Relaxed structures: amorphous Zn61Ge30W9 oxide

A learned potential made each cell by melting and quenching, and DFT then relaxed it at 0 K.

A cell of the glass, with its volume free (Ge12O61W4Zn25), relaxed in r2SCAN+rVV10:
102
Lattice="10.8164 0 0 0 10.8164 0 0 0 10.8164" pbc="T T T"
O 1.644 4.791 0.018
Zn 4.498 8.782 0.057
O 9.994 10.123 0.108
O 6.367 1.826 0.197
Ge 5.932 5.763 0.2
O 0.55 7.093 0.198
Zn 4.462 1.081 0.266
Ge 2.297 6.623 0.396
Zn 10.465 4.138 0.502
Ge 1.564 1.363 0.651
O 2.753 8.329 0.749
O 8.741 3.163 1.015
Zn 3.321 3.993 0.979
O 3.06 2.151 1.145
O 4.926 10.282 1.253
W 7.522 2.046 1.545
O 3.468 5.872 1.513
O 8.281 0.424 1.772
O 6.707 5.651 1.841
Ge 10.03 10.444 1.869
O 0.446 0.996 1.953
Zn 10.657 7.073 2.128
O 0.424 9.08 2.056
O 10.251 5.09 2.2
O 8.843 7.794 2.618
Zn 2.197 8.73 2.706
Ge 7.273 7.053 2.787
O 5.945 8.174 2.783
O 6.594 2.776 2.878
Ge 5.16 9.735 2.888
O 1.78 3.93 3.273
Zn 2.858 5.539 3.365
O 1.526 7.007 3.395
Ge 0.102 4.203 3.588
O 3.668 9.355 3.739
O 9.757 10.55 3.651
O 5.99 0.096 3.881
Zn 6.28 4.412 3.888
Zn 0.424 1.005 4.043
O 2.428 1.01 3.982
O 10.158 2.658 4.037
O 4.529 5.159 4.31
Zn 9.262 8.844 4.286
O 7.28 6.327 4.418
O 10.544 5.231 5.059
O 7.575 3.848 5.301
Zn 1.185 6.975 5.292
O 7.595 9.027 5.254
O 4.65 2.363 5.415
Zn 8.866 2.378 5.443
Ge 6.807 10.582 5.413
W 3.006 1.678 5.521
Zn 8.66 5.427 5.608
Zn 6.411 7.54 5.696
Zn 3.643 9.239 5.689
O 10.364 8.119 5.766
O 0.486 0.004 5.856
Ge 4.11 5.658 5.976
O 4.532 7.402 6.013
O 7.537 1.145 6.093
O 1.795 2.828 6.069
O 2.361 5.623 6.108
Zn 6.151 3.138 6.4
O 2.007 8.526 6.442
O 5.474 9.998 6.531
Zn 0.718 4.353 6.568
O 3.098 0.308 6.704
W 0.185 9.438 6.907
O 10.028 2.86 7.1
O 5.058 4.769 7.124
O 8.419 5.794 7.499
O 9.448 9.833 7.648
O 6.532 7.763 7.765
O 0.624 5.57 8.171
Zn 2.71 7.994 8.18
Ge 5.712 9.3 8.165
O 6.64 2.977 8.26
O 0.804 0.946 8.38
O 2.77 3.532 8.547
Zn 8.107 4.098 8.59
Zn 2.773 0.751 8.677
Ge 7.68 6.826 8.729
O 0.849 8.747 8.658
W 10.312 2.136 8.788
Zn 4.741 3.513 8.819
O 4.133 9.168 8.887
Zn 6.568 1.271 9.034
Ge 2.001 4.947 9.068
O 8.861 1.214 9.161
O 4.49 1.436 9.174
Zn 10.607 7.018 9.169
O 6.809 10.186 9.175
O 2.91 6.493 9.439
O 9.804 3.868 9.463
O 8.882 7.796 9.505
Zn 8.741 9.834 9.518
O 7.275 5.482 9.828
O 2.205 0.018 10.55
O 0.512 2.401 10.507
O 5.781 7.427 10.577
O 4.93 4.375 10.655
Zn 0.962 9.233 10.725

A cell of the glass, with its volume free (Ge13O60W3Zn25), relaxed in r2SCAN+rVV10:
101
Lattice="10.7967 0 0 0 10.7967 0 0 0 10.7967" pbc="T T T"
Zn 6.561 4.567 0.028
O 7.67 7.064 0.005
O 2.329 0.033 0.096
Zn 6.248 9.732 0.124
O 8.111 1.864 0.186
O 1.703 2.761 0.157
Zn 3.171 9.145 0.421
O 8.24 9.815 0.378
O 10.529 0.551 0.689
O 3.019 4.919 0.92
Ge 8.828 0.531 1.182
W 1.009 4.081 1.317
O 10.138 3.484 1.355
Ge 0.355 7.627 1.358
O 4.788 9.546 1.4
O 6.334 0.852 1.482
O 1.772 8.579 1.637
O 0.65 5.916 1.683
Zn 8.159 8.044 1.677
Zn 4.384 3.566 1.769
O 6.462 4.167 1.909
O 9.947 8.372 2.383
O 3.91 1.637 2.454
O 8.478 6.04 2.544
Ge 5.026 0.259 2.57
O 8.992 0.558 2.905
O 1.631 3.494 2.855
Zn 5.296 8.116 2.904
O 7.01 8.819 2.983
O 3.668 7.218 3.204
W 7.207 5.1 3.262
Zn 2.513 8.752 3.382
O 4.152 4.28 3.581
Zn 10.153 9.801 3.68
O 5.986 6.26 3.781
O 4.194 9.85 3.799
Zn 3.118 2.501 3.919
O 5.958 0.645 4.187
Ge 3.583 5.804 4.229
O 1.2 9.619 4.421
Zn 7.891 0.839 4.514
O 7.784 3.876 4.48
O 10.437 3.316 4.701
O 1.856 5.911 4.674
Zn 7.584 8.573 4.785
O 8.826 9.992 5.132
Zn 1.165 4.225 5.205
Ge 4.968 10.462 5.407
O 2.733 3.044 5.642
Ge 9.073 3.469 5.681
O 7.567 6.899 5.728
O 10.203 7.383 5.658
O 4.199 5.952 5.908
O 3.364 0.214 6.002
Zn 1.26 7.122 6.046
O 5.789 8.995 6.034
Ge 1.828 10.123 6.003
O 8.538 1.894 6.284
Zn 5.723 6.991 6.384
O 0.633 0.503 6.501
O 6.113 3.603 6.554
Zn 4.13 4.136 6.572
Ge 9.031 6.697 6.695
Zn 9.699 10.523 6.713
O 5.881 0.597 6.785
O 8.949 4.824 6.888
Zn 1.719 2.108 7.012
O 2.035 8.685 6.964
O 0.831 3.852 7.271
Ge 5.726 2.18 7.513
O 0.831 6.548 7.925
O 4.164 2.729 8.021
Zn 7.274 4.468 7.956
Zn 6.505 9.955 7.994
O 6.2 6.106 8.108
O 8.456 10.292 8.185
Zn 8.649 1.458 8.323
O 8.813 7.32 8.337
Ge 1.125 4.958 8.547
O 2.056 1.435 8.757
O 6.968 2.394 8.785
Zn 1.353 8.177 8.853
O 2.894 4.904 9.017
O 0.403 9.948 9.127
O 10.288 1.861 9.205
O 5.856 8.647 9.281
Zn 9.286 9.08 9.539
Ge 6.425 7.048 9.554
O 5.706 0.36 9.654
Zn 3.288 2.766 9.735
O 8.132 4.594 9.772
Zn 9.378 6.175 9.906
W 0.92 0.682 9.998
O 0.168 4.832 10.019
O 2.869 7.584 10.046
Zn 9.499 3.273 10.286
Ge 3.439 5.959 10.375
O 10.545 7.723 10.485
Ge 6.331 1.675 10.601
O 5.211 6.091 10.589
O 5.151 3.03 10.756

A cell of the glass, with its volume free (Ge12O61W4Zn25), relaxed in r2SCAN+rVV10:
102
Lattice="10.8525 0 0 0 10.8525 0 0 0 10.8525" pbc="T T T"
W 10.699 0.04 0.019
O 6.504 8.814 0.073
O 5.995 0.86 0.234
O 1.044 1.345 0.357
Zn 2.096 2.93 0.373
O 0.836 9.402 0.525
O 10.573 6.469 0.811
O 5.608 3.996 1.108
Ge 10.467 4.746 1.057
O 2.503 7.206 1.329
O 9.608 0.256 1.401
Zn 3.301 9.19 1.387
O 8.327 8.195 1.608
O 0.883 3.793 1.739
O 8.964 4.261 1.841
Zn 0.76 7.827 1.832
Zn 5.507 0.846 2.033
Zn 4.152 6.622 2.027
Ge 6.671 8.754 2.001
O 3.555 0.361 2.096
O 4.95 8.385 2.201
O 6.746 10.388 2.704
W 5.22 3.901 2.814
O 3.509 3.372 2.861
O 1.979 9.299 2.968
Zn 9.755 0.941 3.141
O 1.036 1.292 3.23
O 5.957 2.27 3.346
O 5.02 5.652 3.388
Zn 9.002 8.431 3.42
W 2.375 0.114 3.489
Zn 1.583 3.435 3.523
O 10.673 7.515 3.538
Ge 8.777 4.103 3.582
O 7.069 4.473 3.919
O 7.111 8.08 3.91
O 1.494 5.344 3.97
O 9.654 10.139 4.142
O 9.265 2.486 4.168
Zn 6.447 9.889 4.54
O 9.643 5.2 4.63
O 3.65 0.579 4.739
Zn 6.672 6.364 4.74
W 0.621 6.541 4.906
Zn 6.477 2.498 5.237
O 1.499 10.309 5.275
O 1.419 2.94 5.439
O 2.03 7.495 5.352
Ge 10.651 9.956 5.584
O 6.545 0.627 5.652
Zn 10.473 2.19 5.788
Zn 3.222 2.256 5.762
O 4.668 3.569 5.753
O 4.969 6.498 6.078
O 5.306 9.373 6.14
O 10.409 8.333 6.203
Zn 8.922 4.831 6.472
O 7.771 6.388 6.484
Zn 3.099 10.191 6.464
O 10.205 0.466 6.609
O 7.323 3.502 6.63
O 0.309 5.821 6.644
Ge 4.564 4.911 6.89
Ge 4.785 7.985 7.045
Zn 1.292 4.043 7.089
Zn 8.78 7.919 7.147
Ge 6.519 10.695 7.232
O 2.987 1.087 7.286
O 10.076 3.475 7.294
O 2.916 5.137 7.412
Zn 1.931 6.896 7.401
O 7.851 9.571 7.371
O 3.17 8.492 7.532
O 7.495 1.134 8.134
Zn 9.185 0.042 8.216
Ge 7.109 2.855 8.249
O 5.633 5 8.309
Zn 7.147 6.165 8.369
O 5.194 10.673 8.42
O 5.735 7.764 8.52
O 1.16 2.747 8.695
Ge 2.081 1.241 8.764
O 5.489 2.661 8.99
O 1.152 10.626 9.009
Ge 10.056 3.078 9.057
O 8.708 7.08 9.067
O 8.279 3.681 9.245
O 1.378 7.11 9.266
O 9.834 1.426 9.607
Zn 10.438 6.521 9.65
Zn 1.949 8.947 9.563
Ge 5.056 1.049 9.7
O 9.567 9.785 9.778
O 3.341 1.386 10.021
Zn 4.869 4.425 10.088
O 10.564 4.435 10.124
Ge 5.106 8.07 10.184
O 3.739 9.161 10.326
O 3.026 4.331 10.496
Zn 8.414 8.432 10.509
Zn 2.499 6.116 10.59
O 4.744 6.462 10.777

A cell of the glass, with its volume free (Ge12O61W4Zn25), relaxed in r2SCAN+rVV10:
102
Lattice="10.9856 0 0 0 10.9856 0 0 0 10.9856" pbc="T T T"
O 8.539 1.344 0.124
O 0.609 0.221 0.164
Zn 5.133 2.797 0.329
O 6.762 9.319 0.339
Zn 7.695 7.446 0.396
O 2.352 5.553 0.471
O 4.436 6.987 0.459
O 8.237 5.178 0.625
O 5.251 4.754 0.82
Ge 10.613 7.694 1.013
O 10.674 3.312 1.137
O 10.724 5.899 1.119
O 1.165 8.354 1.32
Zn 2.616 7.182 1.572
Ge 7.787 1.608 1.684
O 6.011 1.815 1.704
W 9.491 4.517 1.742
O 3.94 9.353 1.76
O 9.161 8.056 1.928
Ge 5.304 6.14 2.016
O 6.677 7.214 2.163
Zn 7.152 9.266 2.234
O 8.34 3.109 2.414
O 8.108 0.118 2.553
O 2.496 0.732 2.999
O 3.818 6.509 2.973
Zn 5.343 2.949 3.173
W 3.502 10.189 3.242
O 3.416 3.344 3.446
O 5.836 4.896 3.379
O 9.443 5.288 3.367
Zn 9.224 7.375 3.686
O 10.607 10.315 3.739
O 0.532 2.847 3.862
Ge 2.127 2.248 3.962
O 5.05 10.585 4.005
O 7.758 9.196 4.08
Zn 7.55 4.997 4.187
Ge 8.893 10.638 4.197
Zn 3.863 5.14 4.269
O 2.777 8.978 4.297
O 8.767 1.351 4.768
O 10.79 7.7 4.805
O 5.792 2.337 4.951
Zn 10.157 2.865 5.15
O 8.148 6.592 5.21
Ge 0.024 9.378 5.227
Zn 6.845 7.946 5.254
O 8.251 3.642 5.39
O 2.633 1.737 5.575
Ge 7.345 1.968 5.686
O 9.452 10.005 5.904
Zn 5.405 10.264 5.93
Zn 4.242 2.684 6.12
O 4.037 4.666 6.086
O 6.957 0.269 6.303
Zn 9.78 6.813 6.275
O 5.327 8.184 6.304
Zn 3.165 8.562 6.277
O 1.292 9.676 6.345
O 10.782 5.23 6.565
Zn 2.094 0.378 6.814
O 3.801 10.321 6.939
O 10.633 2.644 7.04
Zn 7.767 4.561 7.021
O 2.525 6.893 7.048
O 6.365 5.822 7.254
O 7.269 2.594 7.4
Zn 8.247 10.339 7.357
Ge 3.162 5.297 7.472
O 10.309 7.964 7.711
O 7.574 8.456 7.703
O 2.003 4.001 7.771
O 4.474 2.138 7.966
W 10.822 4.155 8.038
W 6.227 7.399 8.163
Zn 1.092 7.259 8.25
O 9.018 4.511 8.525
Ge 6.101 2.048 8.602
O 1.866 0.84 8.672
Zn 4.506 10.488 8.69
O 4.16 5.659 8.922
Zn 2.646 2.566 8.996
O 4.983 8.46 8.967
O 9.176 10.388 9.048
O 0.508 5.674 9.122
Ge 10.198 8.975 9.115
O 6.237 0.381 9.156
O 0.991 9.131 9.311
O 0.294 3.125 9.632
O 6.974 6.648 9.698
O 6.458 3.169 9.89
Zn 7.579 4.719 9.854
Ge 1.752 10.645 10.004
O 3.449 10.295 10.303
Zn 7.686 10.704 10.35
O 3.546 3.403 10.461
O 9.682 7.972 10.475
Ge 3.884 5.243 10.664
Zn 10.53 1.73 10.81
Zn 0.859 4.648 10.8
Zn 4.79 8.871 10.976

A cell of the glass, with its volume free (Ge12O61W4Zn25), relaxed in r2SCAN+rVV10:
102
Lattice="10.7285 0 0 0 10.7285 0 0 0 10.7285" pbc="T T T"
O 6.9 5.977 0.154
Zn 8.3 2.584 0.323
W 8.817 5.907 0.309
Zn 1.367 4.965 0.361
Ge 0.802 2.196 0.507
O 3.715 8.663 0.583
Zn 8.135 9.028 0.704
O 9.903 9.873 0.659
Ge 5.25 1.832 0.914
Zn 1.944 8.048 1.037
O 6.972 1.455 1.149
O 9.969 2.128 1.229
O 10.329 5.481 1.235
O 6.241 9.507 1.308
O 1.974 2.904 1.578
O 8.452 7.274 1.632
O 2.009 6.185 1.722
O 5.391 4.545 1.776
O 8.177 4.002 2.017
Ge 4.77 8.843 1.992
Zn 3.822 5.759 2.155
O 4.54 1.799 2.47
Zn 10.338 10 2.537
Zn 7.208 0.164 2.608
O 1.094 8.74 2.637
O 4.765 7.315 2.841
Ge 6.785 4.572 2.886
Zn 0.53 6.627 2.926
O 8.502 9.418 2.908
Zn 9.528 2.838 2.979
Zn 2.74 2.172 3.19
O 4.249 9.887 3.311
Ge 8.25 7.621 3.465
O 10.031 0.986 3.572
O 7.128 6.122 3.592
Zn 2.47 9.397 3.807
O 3.792 4.879 4.029
O 9.8 7.079 4.093
O 1.937 0.553 4.16
O 6.273 3.514 4.204
Zn 4.961 0.721 4.36
O 6.914 0.682 4.451
O 1.159 3.867 4.511
Zn 5.591 7.198 4.604
O 1.616 6.637 4.71
O 7.248 8.283 4.801
Ge 0.33 0.484 4.902
O 3.849 2.361 4.938
O 9.215 3.307 4.857
Ge 2.336 5.127 5.033
Zn 8.175 10.024 5.221
Ge 4.79 3.887 5.305
O 10.235 9.748 5.363
Zn 7.48 2.357 5.453
Zn 0.275 7.915 5.507
Ge 10.71 3.326 5.746
O 2.155 9.001 5.748
O 5.708 5.531 5.836
O 4.761 8.17 6.099
O 0.678 1.693 6.188
O 4.188 0.081 6.272
Zn 2.831 1.615 6.435
O 3.175 4.539 6.476
O 8.502 1.188 6.705
O 5.833 3.226 6.69
W 3.468 9.25 6.956
Zn 6.344 8.452 7.186
O 7.928 9.508 7.166
O 0.261 4.126 7.255
O 8.205 4.122 7.346
W 6.775 5.149 7.319
O 0.001 7.448 7.39
O 7.453 6.801 7.558
O 2.877 7.55 7.994
Zn 9.062 8.178 8.095
O 3.184 2.374 8.224
Zn 2.096 4.067 8.21
O 2.525 10.184 8.23
W 8.162 0.439 8.332
Zn 5.145 2.478 8.382
O 6.458 1.03 8.503
O 10.018 10.101 8.52
Ge 1.254 7.241 8.574
O 4.992 8.902 8.57
Zn 9.837 3.526 8.703
O 5.71 4.971 8.751
O 9.037 1.745 9.305
O 1.472 5.669 9.257
Zn 2.954 0.853 9.442
Zn 4.114 7.512 9.636
O 7.664 9.8 9.69
O 9.315 7.038 9.768
O 0.834 3.327 9.893
O 1.082 8.419 9.98
Ge 0.177 9.991 9.996
Zn 5.736 10.043 9.962
O 8.705 4.301 10.101
O 5.379 3.132 10.364
O 1.295 0.595 10.517
O 4.488 0.664 10.564
O 4.059 5.868 10.638
Ge 5.515 4.917 10.667

A cell of the glass, with its volume free (Ge13O60W3Zn25), relaxed in r2SCAN+rVV10:
101
Lattice="10.9991 0 0 0 10.9991 0 0 0 10.9991" pbc="T T T"
O 5.855 3.664 0.006
O 1.075 4.347 0.065
O 1.408 7.665 0.168
O 9.733 3.128 0.285
O 0.047 9.884 0.521
Zn 10.491 7.979 0.631
Zn 10.074 5.058 0.949
O 0.789 1.554 1.316
Ge 8.021 9.672 1.355
Zn 4.799 10.337 1.489
O 3.296 3.298 1.597
Zn 2.239 4.868 1.573
Ge 2.425 7.807 1.588
Ge 10.75 0.11 1.669
O 8.916 0.237 1.741
O 3.469 6.416 1.732
Zn 5.139 3.033 1.769
O 3.176 9.38 1.931
O 8.482 5.587 2.132
O 9.144 8.437 2.076
O 6.498 9.628 2.177
O 0.446 5.475 2.34
O 7.056 2.941 2.382
O 4.562 1.055 2.51
Zn 2.577 1.89 2.55
O 5.59 5.076 2.7
Ge 7.262 4.561 2.994
O 1.4 7.818 3.123
Zn 8.101 1.469 3.166
Ge 8.669 7.083 3.164
O 0.16 10.735 3.319
W 4.286 5.931 3.843
O 7.137 7.297 3.826
O 2.587 5.293 3.947
Zn 2.927 9.15 3.928
O 9.669 2.283 3.976
Ge 0.733 6.136 3.982
O 4.35 7.72 4.039
Ge 5.22 0.835 4.182
O 10.09 7.156 4.188
Zn 6.074 8.914 4.164
O 6.907 0.526 4.287
O 1.94 1.988 4.342
Zn 0.028 9.06 4.296
Zn 0.206 1.178 4.634
O 8.019 4.613 4.565
O 4.477 10.311 4.717
O 0.031 4.588 4.893
Ge 9.5 3.716 4.984
O 4.637 2.259 5.062
O 4.953 5.353 5.308
O 1.775 9.558 5.404
O 1.218 6.716 5.647
Ge 2.99 2.386 5.716
O 6.561 8.605 6.042
O 10.057 9.345 6.101
Zn 3.214 10.364 6.365
O 10.793 1.008 6.48
O 2.7 3.846 6.621
Zn 1.158 5.048 6.607
Zn 0.78 8.337 6.63
Zn 8.424 8.33 6.567
O 9.199 3.465 6.675
O 2.699 1.118 6.884
O 4.193 7.399 7.222
Ge 5.579 8.485 7.447
O 8.061 10.322 7.554
W 9.77 10.897 7.58
Zn 9.138 5.165 7.696
Zn 10.665 2.76 7.848
O 8.668 6.954 7.845
O 4.541 9.992 7.806
O 0.021 4.705 8.132
Zn 3.699 4.151 8.317
O 1.561 8.078 8.346
O 9.387 1.351 8.615
O 5.344 5.231 8.611
Ge 3.085 7.225 8.592
O 10.652 9.901 8.727
Zn 2.47 1.402 8.799
O 2.561 5.622 8.95
O 6.481 8.534 8.92
O 3.962 2.492 9.179
O 8.002 4.165 9.174
O 0.77 2.065 9.39
Zn 7.166 10.344 9.421
Ge 4.02 9.837 9.545
O 2.484 10.638 9.621
Zn 0.644 5.761 9.662
Zn 8.257 7.5 9.654
Zn 5.408 1.719 9.937
W 6.514 4.902 9.9
O 3.841 8.13 9.934
Zn 1.104 9.323 9.905
Zn 8.484 2.348 10.063
O 7.12 1.109 10.152
O 9.968 6.488 10.554
O 5.091 10.678 10.604
O 6.969 6.381 10.742
O 8.273 9.267 10.693
Ge 0.429 2.735 10.952
